Relaxed structures from a DFT study of S on C's site at the Si core of the basal 90° Shockley partial in SiC (P63mc)

They can include metastable forms and reference structures, such as a clean host or a free molecule. Learned potentials proposed many of the starting structures, and made any amorphous part.

The defect in the dipole's cell (C447SSi448), relaxed in r2SCAN:
896
Lattice="19.5527 -20.1928 -1.5565 17.7566 20.1928 1.5522 0 0 12.3107" pbc="T T T"
Si 8.975 -2.387 -0.184
C 8.89 -5.504 -0.062
C 17.587 -17.96 -0.016
Si 19.378 -17.338 -0.01
C 19.46 -15.447 -0.011
Si 15.945 -14.788 -0.012
Si 21.248 -14.822 -0.012
C 15.974 -12.9 -0.012
C 21.286 -12.921 -0.013
Si 14.209 -12.268 -0.012
Si 19.515 -12.285 -0.012
Si 24.853 -12.313 -0.021
C 14.206 -10.397 -0.012
C 19.521 -10.395 -0.011
C 24.864 -10.403 -0.016
Si 12.43 -9.788 -0.014
Si 17.742 -9.763 -0.011
Si 23.081 -9.758 -0.012
Si 28.432 -9.774 -0.018
C 12.411 -7.914 -0.018
C 17.718 -7.872 -0.009
C 23.07 -7.85 -0.009
C 28.442 -7.844 -0.011
Si 8.884 -7.354 -0.035
Si 14.17 -7.281 -0.011
Si 19.487 -7.239 -0.008
Si 24.849 -7.202 -0.009
Si 30.241 -7.245 -0.03
C 14.128 -5.404 -0.008
C 19.431 -5.351 -0.005
C 24.82 -5.298 -0.002
C 30.271 -5.321 -0.036
Si 10.644 -4.887 -0.018
Si 5.412 -4.813 -0.021
Si 15.872 -4.747 -0.005
Si 21.195 -4.704 -0.006
Si 32.094 -4.698 -0.019
Si 26.606 -4.628 0.017
C 10.653 -3.056 -0.008
C 5.495 -2.927 -0.019
C 15.769 -2.856 0.004
C 21.073 -2.811 -0.008
C 32.208 -2.783 -0.04
C 26.487 -2.735 0.029
Si 13.986 -2.254 0.005
Si 3.796 -2.238 0.01
Si 19.258 -2.196 -0.002
Si 24.603 -2.106 0.013
C 13.782 -0.366 0.029
C 19.048 -0.311 0.002
C 36.02 -0.3 -0.009
C 4.059 -0.346 0.07
Si 5.937 0.243 0.122
Si 11.991 0.228 0.072
Si 27.183 0.622 0.319
Si 9.407 0.203 1.202
C 8.074 -3.028 1.363
Si 25.16 0.361 1.422
C 8.969 2.094 1.413
C 20.238 -17.978 1.532
C 22.123 -15.466 1.529
C 16.813 -15.427 1.526
Si 23.923 -14.852 1.521
Si 18.59 -14.804 1.526
C 13.329 -12.877 1.527
C 18.626 -12.91 1.527
C 23.955 -12.94 1.521
Si 16.859 -12.277 1.526
Si 22.18 -12.295 1.525
C 11.55 -10.408 1.526
C 16.861 -10.395 1.527
C 22.19 -10.396 1.527
C 27.539 -10.415 1.522
Si 9.773 -9.807 1.524
Si 15.085 -9.773 1.527
Si 20.407 -9.761 1.529
Si 25.755 -9.764 1.525
C 9.765 -7.942 1.511
C 15.062 -7.891 1.526
C 20.387 -7.864 1.531
C 25.751 -7.845 1.53
Si 11.529 -7.324 1.526
Si 16.822 -7.254 1.53
Si 22.162 -7.226 1.531
Si 27.531 -7.222 1.534
C 6.258 -5.457 1.516
C 11.508 -5.463 1.53
C 16.769 -5.37 1.533
C 22.11 -5.336 1.534
C 27.538 -5.3 1.545
Si 8.031 -4.878 1.458
Si 29.369 -4.879 1.529
Si 13.241 -4.786 1.531
Si 18.522 -4.724 1.534
Si 23.88 -4.674 1.536
C 2.895 -2.871 1.541
C 13.166 -2.896 1.543
C 18.405 -2.832 1.538
C 23.742 -2.788 1.542
S 29.387 -2.71 1.521
Si 6.376 -2.359 1.526
Si 11.396 -2.311 1.527
Si 16.606 -2.215 1.544
Si 21.922 -2.17 1.537
Si 33.14 -2.157 1.523
C 1.351 -0.316 1.549
C 21.679 -0.289 1.539
C 33.369 -0.269 1.497
Si 19.887 0.33 1.545
Si 35.176 0.344 1.522
Si 29.916 0.397 1.516
C 3.358 2.194 1.55
C 19.718 2.223 1.546
Si 5.186 2.796 1.544
Si 10.754 2.755 1.516
Si 16.153 2.82 1.548
Si 21.465 2.867 1.545
Si 31.864 2.904 1.54
C 5.251 4.697 1.535
C 10.689 4.658 1.531
C 16.068 4.712 1.544
C 21.394 4.752 1.548
C 31.928 4.787 1.541
Si 7.059 5.305 1.508
Si 12.471 5.312 1.54
Si 17.839 5.354 1.545
Si 28.423 5.46 1.545
C 7.079 7.227 1.526
C 12.446 7.224 1.541
C 17.799 7.251 1.545
C 23.12 7.279 1.548
C 28.427 7.326 1.542
Si 10.657 7.847 1.537
Si 16.016 7.867 1.544
Si 21.344 7.884 1.546
Si 26.65 7.916 1.548
C 10.66 9.766 1.54
C 16.009 9.764 1.544
C 21.33 9.764 1.543
C 26.644 9.777 1.538
Si 14.233 10.397 1.543
Si 19.561 10.394 1.544
Si 24.868 10.382 1.541
C 14.254 12.308 1.545
C 19.574 12.286 1.544
C 24.867 12.25 1.535
Si 16.045 12.927 1.546
Si 21.351 12.897 1.542
C 16.101 14.824 1.548
C 21.392 14.78 1.543
Si 17.9 15.449 1.548
Si 16.272 17.998 1.549
Si 26.814 -1.668 1.597
C 11.155 -0.421 1.593
C 16.386 -0.33 1.561
Si 3.159 0.303 1.567
Si 14.568 0.284 1.585
C 14.38 2.178 1.552
C 24.919 2.317 1.566
C 30.094 2.292 1.551
Si 26.646 2.979 1.595
C 26.664 4.844 1.573
Si 23.15 5.396 1.553
C 18.014 17.346 1.554
C 28.143 -0.196 1.713
C 6.748 -0.523 1.758
C 8.279 -0.528 2.472
Si 8.81 -2.358 2.906
Si 8.883 -7.34 3.046
C 8.879 -5.48 3.02
Si 10.618 -4.831 3.05
C 30.84 -0.215 3.028
Si 7.944 2.717 2.971
C 7.956 4.64 3.026
C 17.583 -17.96 3.064
Si 19.374 -17.337 3.068
C 19.457 -15.446 3.066
Si 15.953 -14.776 3.066
Si 21.245 -14.821 3.066
C 15.98 -12.893 3.066
C 21.284 -12.92 3.065
Si 14.21 -12.273 3.067
Si 19.513 -12.286 3.066
Si 24.855 -12.314 3.059
C 14.208 -10.401 3.067
C 19.52 -10.396 3.068
C 24.866 -10.403 3.065
Si 12.432 -9.793 3.064
Si 17.741 -9.764 3.067
Si 23.082 -9.758 3.067
Si 28.432 -9.772 3.065
C 12.418 -7.925 3.06
C 17.717 -7.873 3.069
C 23.071 -7.849 3.07
C 28.442 -7.843 3.074
Si 14.172 -7.282 3.064
Si 19.486 -7.24 3.07
Si 24.85 -7.201 3.071
Si 30.241 -7.244 3.085
C 14.131 -5.405 3.066
C 19.428 -5.352 3.073
C 24.822 -5.297 3.071
C 30.272 -5.319 3.094
Si 5.413 -4.819 3.065
Si 15.871 -4.745 3.073
Si 21.192 -4.706 3.073
Si 32.099 -4.704 3.075
Si 26.604 -4.617 3.081
C 5.5 -2.941 3.073
C 10.575 -2.937 3.057
C 15.766 -2.852 3.081
C 21.064 -2.815 3.077
C 32.222 -2.801 3.092
C 26.479 -2.719 3.135
Si 3.791 -2.248 3.08
Si 13.977 -2.247 3.087
Si 19.254 -2.197 3.079
Si 24.613 -2.095 3.064
C 13.696 -0.365 3.142
C 3.977 -0.35 3.109
C 19.035 -0.313 3.078
C 36.01 -0.299 3.073
C 24.328 -0.22 3.051
Si 5.77 0.24 3.146
Si 0.514 0.324 3.092
Si 17.242 0.311 3.089
Si 22.525 0.372 3.069
Si 32.587 0.385 3.054
C 6.072 2.131 3.067
C 11.662 2.119 3.087
C 17.066 2.205 3.085
C 22.34 2.256 3.088
C 32.721 2.268 3.075
C 27.53 2.399 3.149
Si 2.493 2.832 3.092
Si 13.453 2.781 3.091
Si 18.823 2.843 3.083
Si 24.075 2.909 3.09
Si 34.495 2.88 3.075
Si 29.277 3.009 3.086
C 13.378 4.68 3.082
C 18.74 4.731 3.084
C 24.032 4.793 3.102
C 29.305 4.859 3.079
Si 9.761 5.275 3.065
Si 15.159 5.333 3.084
Si 20.501 5.373 3.085
Si 25.78 5.442 3.104
Si 31.073 5.444 3.079
C 9.759 7.205 3.075
C 15.124 7.237 3.083
C 20.463 7.263 3.084
C 25.77 7.311 3.09
Si 7.978 7.857 3.069
Si 13.336 7.855 3.082
Si 18.685 7.876 3.083
Si 23.994 7.901 3.086
Si 29.311 7.921 3.081
C 13.335 9.763 3.083
C 18.674 9.765 3.083
C 23.984 9.769 3.08
Si 11.557 10.405 3.081
Si 16.902 10.397 3.083
Si 22.213 10.388 3.082
C 11.573 12.332 3.084
C 16.921 12.297 3.084
C 22.218 12.27 3.08
Si 13.371 12.945 3.083
Si 18.704 12.916 3.084
Si 23.992 12.867 3.074
C 18.758 14.807 3.086
C 13.416 14.855 3.083
Si 20.545 15.427 3.084
Si 15.232 15.468 3.085
C 15.339 17.369 3.086
Si 18.921 17.98 3.093
Si 11.82 0.219 3.188
Si 30.535 -2.031 3.251
Si 27.868 0.592 3.426
Si 8.342 0.212 4.293
C 8.06 -3.008 4.496
Si 29.96 0.568 4.479
C 8.797 2.08 4.503
C 20.237 -17.977 4.606
C 22.123 -15.464 4.603
C 16.808 -15.431 4.604
Si 18.588 -14.806 4.606
Si 23.922 -14.85 4.597
C 13.324 -12.885 4.606
C 18.625 -12.911 4.606
C 23.955 -12.939 4.597
Si 16.859 -12.278 4.606
Si 22.18 -12.295 4.603
C 11.551 -10.407 4.603
C 16.86 -10.395 4.607
C 22.19 -10.395 4.606
C 27.539 -10.414 4.601
Si 9.774 -9.807 4.598
Si 15.084 -9.772 4.605
Si 20.408 -9.76 4.606
Si 25.759 -9.756 4.603
C 9.766 -7.944 4.584
C 15.061 -7.889 4.605
C 20.389 -7.861 4.609
C 25.76 -7.831 4.608
Si 11.528 -7.322 4.59
Si 16.822 -7.254 4.608
Si 22.165 -7.222 4.609
Si 27.543 -7.182 4.614
C 6.259 -5.463 4.597
C 11.506 -5.457 4.583
C 16.768 -5.37 4.611
C 22.116 -5.328 4.611
C 27.537 -5.246 4.624
Si 8.023 -4.869 4.556
Si 13.247 -4.797 4.605
Si 18.521 -4.724 4.613
Si 23.889 -4.663 4.61
Si 29.337 -4.613 4.614
C 2.898 -2.866 4.62
C 13.18 -2.917 4.615
C 18.402 -2.833 4.618
C 23.762 -2.768 4.621
C 29.352 -2.633 4.618
Si 11.415 -2.364 4.627
Si 6.38 -2.3 4.609
Si 16.606 -2.216 4.62
Si 21.922 -2.169 4.617
Si 33.168 -2.169 4.626
C 1.367 -0.316 4.639
C 16.399 -0.33 4.628
C 21.663 -0.291 4.597
C 33.377 -0.277 4.606
Si 14.593 0.287 4.643
Si 19.877 0.328 4.613
Si 35.174 0.344 4.617
Si 25.085 0.395 4.605
C 3.372 2.189 4.634
C 14.396 2.18 4.625
C 19.713 2.222 4.623
C 24.955 2.292 4.64
C 30.145 2.407 4.62
Si 10.684 2.683 4.6
Si 5.206 2.782 4.627
Si 16.16 2.824 4.624
Si 21.458 2.867 4.621
Si 31.896 2.947 4.617
C 10.656 4.618 4.611
C 5.258 4.686 4.615
C 16.072 4.714 4.622
C 21.391 4.754 4.626
C 26.662 4.841 4.65
C 31.945 4.816 4.617
Si 7.066 5.292 4.588
Si 12.454 5.292 4.617
Si 17.842 5.355 4.623
Si 23.142 5.411 4.627
Si 28.425 5.452 4.628
C 7.081 7.219 4.604
C 12.437 7.213 4.618
C 17.8 7.252 4.622
C 23.115 7.289 4.625
C 28.427 7.32 4.622
Si 10.654 7.848 4.615
Si 16.017 7.868 4.621
Si 21.341 7.888 4.623
Si 26.651 7.915 4.625
C 10.66 9.767 4.619
C 16.009 9.765 4.621
C 21.329 9.767 4.621
C 26.644 9.775 4.616
Si 14.233 10.4 4.621
Si 19.56 10.395 4.622
Si 24.869 10.383 4.617
C 14.254 12.311 4.622
C 19.573 12.286 4.622
C 24.868 12.255 4.612
Si 16.046 12.928 4.622
Si 21.349 12.896 4.62
C 16.1 14.825 4.624
C 21.392 14.778 4.621
Si 17.9 15.451 4.625
C 18.013 17.35 4.631
Si 16.268 17.999 4.629
Si 27.34 -2.05 4.66
C 6.596 -0.403 4.687
Si 3.187 0.298 4.666
Si 26.663 2.981 4.674
C 11.024 -0.534 4.837
C 26.882 -0.219 4.778
C 9.482 -0.555 5.514
Si 8.975 -2.387 5.971
C 17.586 -17.962 6.139
Si 19.377 -17.339 6.144
C 19.459 -15.447 6.144
Si 15.942 -14.79 6.143
Si 21.247 -14.822 6.143
C 15.972 -12.902 6.143
C 21.285 -12.921 6.142
Si 14.207 -12.271 6.143
Si 19.514 -12.286 6.143
Si 24.854 -12.311 6.136
C 14.205 -10.398 6.143
C 19.521 -10.395 6.145
C 24.866 -10.399 6.141
Si 12.429 -9.788 6.141
Si 17.742 -9.763 6.145
Si 23.083 -9.754 6.144
Si 28.433 -9.766 6.14
C 12.411 -7.914 6.137
C 17.718 -7.872 6.146
C 23.075 -7.844 6.147
C 28.444 -7.835 6.146
Si 8.884 -7.354 6.121
Si 14.17 -7.281 6.144
Si 19.487 -7.239 6.148
Si 24.856 -7.195 6.147
Si 30.236 -7.213 6.14
C 8.89 -5.504 6.093
C 14.127 -5.404 6.148
C 30.266 -5.292 6.132
Si 10.644 -4.887 6.137
Si 5.412 -4.813 6.134
Si 32.087 -4.691 6.144
C 10.653 -3.056 6.147
C 5.495 -2.927 6.136
C 32.175 -2.781 6.139
Si 30.382 -2.103 6.146
C 24.226 -0.258 6.119
C 36.023 -0.302 6.148
C 30.65 -0.21 6.074
Si 22.478 0.351 6.137
Si 32.505 0.379 6.122
C 11.688 2.12 6.143
Si 7.955 2.721 6.091
C 7.96 4.643 6.126
Si 9.761 5.279 6.145
Si 7.978 7.858 6.147
C 19.43 -5.351 6.151
C 24.827 -5.284 6.153
Si 15.871 -4.747 6.151
Si 21.193 -4.704 6.151
Si 26.614 -4.613 6.184
C 15.768 -2.856 6.159
C 21.065 -2.811 6.157
C 26.561 -2.678 6.244
Si 13.986 -2.254 6.161
Si 3.797 -2.238 6.165
Si 19.253 -2.196 6.158
Si 24.618 -2.111 6.17
C 13.781 -0.366 6.185
C 4.06 -0.346 6.226
C 19.041 -0.312 6.163
Si 11.99 0.228 6.227
Si 0.51 0.325 6.166
Si 17.234 0.311 6.172
C 6.102 2.14 6.183
C 17.064 2.204 6.167
C 22.342 2.248 6.157
C 32.704 2.261 6.152
C 27.515 2.359 6.223
Si 2.491 2.835 6.166
Si 13.465 2.793 6.155
Si 18.823 2.841 6.164
Si 24.063 2.935 6.159
Si 34.487 2.873 6.156
Si 29.265 2.958 6.174
C 13.383 4.687 6.157
C 18.74 4.73 6.163
C 24.027 4.805 6.163
C 29.294 4.828 6.167
Si 15.162 5.336 6.159
Si 20.502 5.372 6.164
Si 25.781 5.446 6.18
Si 31.064 5.431 6.158
C 9.76 7.207 6.152
C 15.126 7.239 6.159
C 20.463 7.263 6.163
C 25.77 7.313 6.167
Si 13.337 7.854 6.157
Si 18.685 7.876 6.162
Si 23.993 7.902 6.164
Si 29.311 7.923 6.158
C 13.337 9.761 6.158
C 18.674 9.765 6.161
C 23.984 9.77 6.158
Si 11.559 10.402 6.161
Si 16.902 10.397 6.16
Si 22.213 10.389 6.159
C 11.581 12.32 6.169
C 16.921 12.297 6.161
C 22.218 12.269 6.158
Si 13.375 12.942 6.165
Si 18.704 12.917 6.161
Si 23.993 12.864 6.153
C 13.423 14.846 6.167
C 18.758 14.809 6.163
Si 20.545 15.429 6.163
Si 15.236 15.464 6.166
C 15.358 17.363 6.172
Si 18.923 17.981 6.174
Si 5.937 0.243 6.278
Si 27.162 0.543 6.513
Si 9.407 0.203 7.357
C 8.074 -3.028 7.519
Si 8.031 -4.878 7.613
Si 25.075 0.534 7.569
C 8.969 2.094 7.569
C 20.238 -17.978 7.686
C 22.124 -15.466 7.684
C 16.811 -15.429 7.68
Si 23.923 -14.851 7.677
Si 18.589 -14.805 7.681
C 13.328 -12.877 7.682
C 18.626 -12.91 7.681
C 23.955 -12.94 7.676
Si 16.859 -12.277 7.681
Si 22.18 -12.294 7.68
C 11.55 -10.407 7.681
C 16.86 -10.396 7.682
C 22.191 -10.394 7.682
C 27.54 -10.412 7.677
Si 9.773 -9.806 7.679
Si 15.085 -9.773 7.682
Si 20.408 -9.76 7.684
Si 25.76 -9.755 7.68
C 9.765 -7.942 7.667
C 15.062 -7.891 7.681
C 20.39 -7.861 7.686
C 25.762 -7.832 7.685
Si 11.529 -7.324 7.681
Si 16.822 -7.254 7.685
Si 22.165 -7.223 7.686
Si 27.548 -7.189 7.688
C 6.258 -5.457 7.671
C 11.508 -5.463 7.685
C 16.768 -5.371 7.689
C 22.115 -5.33 7.689
C 27.558 -5.267 7.699
Si 13.24 -4.786 7.686
Si 18.521 -4.724 7.69
Si 23.887 -4.672 7.692
Si 29.383 -4.66 7.685
C 2.898 -2.872 7.696
C 13.165 -2.896 7.699
C 18.4 -2.833 7.696
C 23.767 -2.78 7.697
C 29.455 -2.761 7.683
Si 6.376 -2.359 7.681
Si 11.395 -2.311 7.682
Si 16.603 -2.216 7.701
Si 21.927 -2.173 7.695
Si 33.134 -2.169 7.678
C 11.154 -0.421 7.749
C 1.353 -0.316 7.705
C 16.384 -0.33 7.719
C 21.686 -0.291 7.696
C 33.371 -0.278 7.651
Si 3.16 0.303 7.722
Si 14.567 0.284 7.741
Si 19.888 0.328 7.703
Si 35.173 0.341 7.676
Si 29.926 0.405 7.671
C 3.358 2.194 7.705
C 14.38 2.178 7.708
C 19.723 2.222 7.702
C 30.087 2.296 7.708
C 24.91 2.387 7.712
Si 5.186 2.796 7.699
Si 10.754 2.755 7.671
Si 16.153 2.821 7.704
Si 21.469 2.864 7.702
Si 31.861 2.901 7.695
C 5.252 4.697 7.691
C 10.689 4.658 7.687
C 16.068 4.712 7.7
C 21.396 4.75 7.704
C 31.924 4.785 7.696
C 26.665 4.851 7.727
Si 7.059 5.306 7.664
Si 12.471 5.313 7.696
Si 17.839 5.354 7.701
Si 23.147 5.403 7.71
Si 28.424 5.465 7.702
C 7.078 7.228 7.682
C 12.445 7.224 7.696
C 17.799 7.251 7.7
C 23.119 7.283 7.704
C 28.427 7.328 7.697
Si 10.656 7.848 7.694
Si 16.016 7.867 7.699
Si 21.343 7.886 7.702
Si 26.65 7.919 7.703
C 10.659 9.767 7.697
C 16.009 9.764 7.699
C 21.33 9.765 7.699
C 26.645 9.779 7.693
Si 14.233 10.398 7.699
Si 19.561 10.394 7.699
Si 24.868 10.382 7.696
C 14.256 12.306 7.701
C 19.574 12.286 7.699
C 24.866 12.251 7.691
Si 16.046 12.927 7.701
Si 21.351 12.897 7.697
C 16.102 14.822 7.703
C 21.393 14.78 7.698
Si 17.9 15.449 7.704
C 18.018 17.346 7.711
Si 16.276 17.997 7.709
Si 27.652 -2.085 7.758
Si 26.66 2.995 7.754
C 6.748 -0.523 7.913
C 28.161 -0.235 7.873
C 8.279 -0.528 8.627
Si 8.81 -2.358 9.062
Si 7.944 2.717 9.127
C 17.583 -17.96 9.217
Si 19.375 -17.337 9.222
C 19.457 -15.446 9.221
Si 15.955 -14.775 9.22
Si 21.245 -14.821 9.22
C 15.981 -12.892 9.221
C 21.284 -12.92 9.219
Si 14.211 -12.271 9.222
Si 19.513 -12.285 9.221
Si 24.856 -12.313 9.213
C 14.208 -10.4 9.221
C 19.52 -10.395 9.222
C 24.867 -10.4 9.218
Si 12.432 -9.792 9.22
Si 17.741 -9.764 9.222
Si 23.084 -9.755 9.221
Si 28.434 -9.766 9.217
C 12.417 -7.924 9.215
C 17.718 -7.873 9.224
C 23.075 -7.845 9.224
C 28.445 -7.837 9.225
Si 8.883 -7.34 9.201
Si 14.172 -7.282 9.219
Si 19.486 -7.24 9.225
Si 24.857 -7.198 9.224
Si 30.237 -7.214 9.225
C 8.879 -5.48 9.176
C 14.13 -5.405 9.221
C 19.429 -5.352 9.228
C 24.831 -5.29 9.226
C 30.27 -5.294 9.234
Si 5.413 -4.819 9.22
Si 10.618 -4.831 9.205
Si 15.871 -4.745 9.228
Si 21.193 -4.706 9.229
Si 32.095 -4.699 9.224
Si 26.619 -4.618 9.229
C 5.501 -2.941 9.228
C 10.575 -2.937 9.213
C 15.764 -2.853 9.237
C 21.065 -2.816 9.229
C 32.196 -2.8 9.226
C 26.574 -2.686 9.231
Si 3.792 -2.248 9.235
Si 13.976 -2.247 9.243
Si 19.254 -2.198 9.233
Si 24.667 -2.115 9.209
Si 30.423 -2.107 9.192
C 19.039 -0.314 9.234
C 36.013 -0.3 9.226
C 24.413 -0.233 9.17
C 30.828 -0.244 9.159
Si 0.515 0.324 9.246
Si 17.243 0.311 9.245
Si 22.554 0.36 9.216
Si 32.572 0.369 9.199
C 6.072 2.131 9.222
C 11.662 2.119 9.242
C 17.068 2.205 9.24
C 22.354 2.248 9.244
C 32.718 2.26 9.226
Si 2.494 2.832 9.247
Si 13.453 2.781 9.247
Si 18.825 2.843 9.239
Si 34.493 2.876 9.228
Si 29.275 3.01 9.242
C 7.956 4.64 9.181
C 13.377 4.68 9.237
C 18.741 4.731 9.239
C 29.302 4.86 9.235
Si 9.76 5.276 9.22
Si 15.158 5.333 9.239
Si 20.503 5.372 9.242
Si 31.072 5.443 9.235
C 9.759 7.205 9.23
C 15.123 7.238 9.238
C 20.464 7.262 9.24
C 25.77 7.316 9.244
Si 7.979 7.86 9.224
Si 13.336 7.856 9.237
Si 18.686 7.876 9.239
Si 23.994 7.902 9.243
Si 29.311 7.923 9.237
C 13.334 9.765 9.238
C 18.674 9.765 9.238
C 23.984 9.77 9.236
Si 11.556 10.413 9.236
Si 16.903 10.396 9.238
Si 22.213 10.389 9.237
C 11.573 12.339 9.238
C 16.923 12.296 9.239
C 22.218 12.27 9.236
Si 13.371 12.947 9.238
Si 18.705 12.916 9.239
Si 23.992 12.867 9.229
C 13.419 14.85 9.238
C 18.759 14.806 9.241
Si 20.545 15.426 9.239
Si 15.231 15.466 9.24
C 15.342 17.366 9.241
Si 18.925 17.98 9.249
C 13.695 -0.366 9.298
C 3.978 -0.35 9.265
Si 5.77 0.24 9.301
Si 11.82 0.219 9.344
C 27.528 2.382 9.296
Si 24.073 2.927 9.267
C 24.032 4.801 9.259
Si 25.781 5.451 9.26
Si 27.873 0.567 9.58
Si 8.342 0.212 10.449
Si 29.969 0.569 10.604
C 9.766 -7.944 10.74
Si 11.528 -7.322 10.745
C 11.506 -5.457 10.738
Si 8.023 -4.869 10.712
C 8.06 -3.008 10.652
C 23.779 -2.773 10.747
C 29.358 -2.639 10.733
Si 33.17 -2.169 10.739
C 21.687 -0.291 10.744
C 8.797 2.08 10.658
Si 7.066 5.292 10.743
C 20.237 -17.976 10.761
C 22.123 -15.464 10.758
C 16.811 -15.428 10.759
Si 18.589 -14.805 10.761
Si 23.922 -14.85 10.751
C 13.329 -12.879 10.761
C 18.626 -12.91 10.761
C 23.955 -12.94 10.751
Si 16.86 -12.277 10.761
Si 22.18 -12.295 10.757
C 11.551 -10.407 10.759
C 16.861 -10.395 10.762
C 22.19 -10.396 10.759
C 27.539 -10.415 10.753
Si 9.774 -9.808 10.754
Si 15.085 -9.771 10.76
Si 20.408 -9.76 10.761
Si 25.759 -9.757 10.758
C 15.061 -7.888 10.76
C 20.39 -7.861 10.763
C 25.761 -7.833 10.763
Si 16.822 -7.254 10.763
Si 22.165 -7.223 10.764
Si 27.544 -7.187 10.763
C 6.259 -5.463 10.753
C 16.768 -5.37 10.766
C 22.118 -5.329 10.766
C 27.54 -5.256 10.774
Si 13.247 -4.797 10.76
Si 18.522 -4.725 10.768
Si 23.893 -4.666 10.763
Si 29.339 -4.618 10.752
C 2.898 -2.866 10.776
C 13.179 -2.918 10.771
C 18.403 -2.833 10.772
Si 11.414 -2.364 10.783
Si 6.38 -2.3 10.764
Si 16.606 -2.216 10.775
Si 21.937 -2.171 10.76
Si 27.353 -2.057 10.836
C 6.596 -0.403 10.843
C 1.367 -0.316 10.795
C 16.4 -0.33 10.783
C 33.377 -0.277 10.754
Si 3.187 0.298 10.821
Si 14.593 0.286 10.798
Si 19.89 0.328 10.763
Si 35.175 0.344 10.766
Si 25.121 0.392 10.783
C 3.372 2.189 10.789
C 14.396 2.18 10.78
C 19.718 2.221 10.776
C 24.964 2.287 10.796
C 30.152 2.408 10.766
Si 10.684 2.683 10.755
Si 5.206 2.782 10.783
Si 16.161 2.824 10.779
Si 21.464 2.864 10.782
Si 31.9 2.949 10.766
Si 26.67 2.992 10.823
C 10.656 4.618 10.766
C 5.258 4.686 10.77
C 16.072 4.714 10.777
C 21.394 4.751 10.78
C 26.664 4.849 10.798
C 31.947 4.818 10.771
Si 12.454 5.293 10.772
Si 17.842 5.355 10.778
Si 23.145 5.407 10.791
Si 28.428 5.456 10.785
C 7.081 7.22 10.759
C 12.437 7.213 10.774
C 17.8 7.251 10.777
C 23.117 7.286 10.783
C 28.429 7.323 10.777
Si 10.654 7.849 10.769
Si 16.017 7.868 10.776
Si 21.342 7.887 10.779
Si 26.651 7.915 10.782
C 10.659 9.767 10.772
C 16.01 9.764 10.776
C 21.329 9.766 10.776
C 26.644 9.776 10.772
Si 14.234 10.4 10.775
Si 19.56 10.394 10.777
Si 24.869 10.384 10.773
C 14.256 12.309 10.776
C 19.574 12.285 10.778
C 24.868 12.255 10.768
Si 16.046 12.927 10.777
Si 21.35 12.896 10.776
C 16.102 14.823 10.778
C 21.392 14.778 10.777
Si 17.9 15.45 10.78
C 18.017 17.349 10.784
Si 16.273 17.997 10.778
C 26.906 -0.227 10.941
C 11.023 -0.534 10.993
C 9.482 -0.555 11.669
Si 30.508 -2.029 12.085
C 30.672 -0.183 12.209
Si 7.955 2.721 12.246
C 24.216 -0.27 12.251
Si 0.509 0.326 12.321
Si 17.238 0.311 12.324
Si 22.49 0.356 12.297
Si 32.523 0.395 12.27
C 6.102 2.14 12.339
C 11.689 2.12 12.298
C 17.065 2.204 12.32
C 22.34 2.248 12.316
C 32.711 2.27 12.305
Si 2.491 2.835 12.321
Si 13.465 2.793 12.31
Si 18.824 2.84 12.318
Si 24.078 2.901 12.34
Si 34.492 2.878 12.31
Si 29.283 2.974 12.322
C 7.96 4.643 12.281
C 13.383 4.687 12.312
C 18.74 4.729 12.317
C 24.033 4.787 12.322
C 29.307 4.84 12.322
Si 9.761 5.279 12.3
Si 15.162 5.336 12.314
Si 20.502 5.371 12.319
Si 25.781 5.44 12.337
Si 31.071 5.439 12.314
C 9.76 7.207 12.307
C 15.126 7.239 12.314
C 20.463 7.262 12.318
C 25.77 7.31 12.323
Si 7.979 7.858 12.301
Si 13.337 7.854 12.311
Si 18.685 7.876 12.317
Si 23.995 7.9 12.32
Si 29.312 7.923 12.315
C 13.337 9.761 12.313
C 18.674 9.765 12.316
C 23.984 9.769 12.313
Si 11.559 10.401 12.309
Si 16.902 10.397 12.316
Si 22.213 10.388 12.315
C 11.581 12.319 12.309
C 16.921 12.297 12.317
C 22.219 12.269 12.313
Si 13.375 12.941 12.315
Si 18.704 12.917 12.317
Si 23.993 12.864 12.309
C 13.423 14.845 12.318
C 18.758 14.808 12.319
Si 20.545 15.429 12.318
Si 15.236 15.463 12.317
C 15.36 17.362 12.316
Si 18.923 17.981 12.328
C 27.54 2.415 12.359
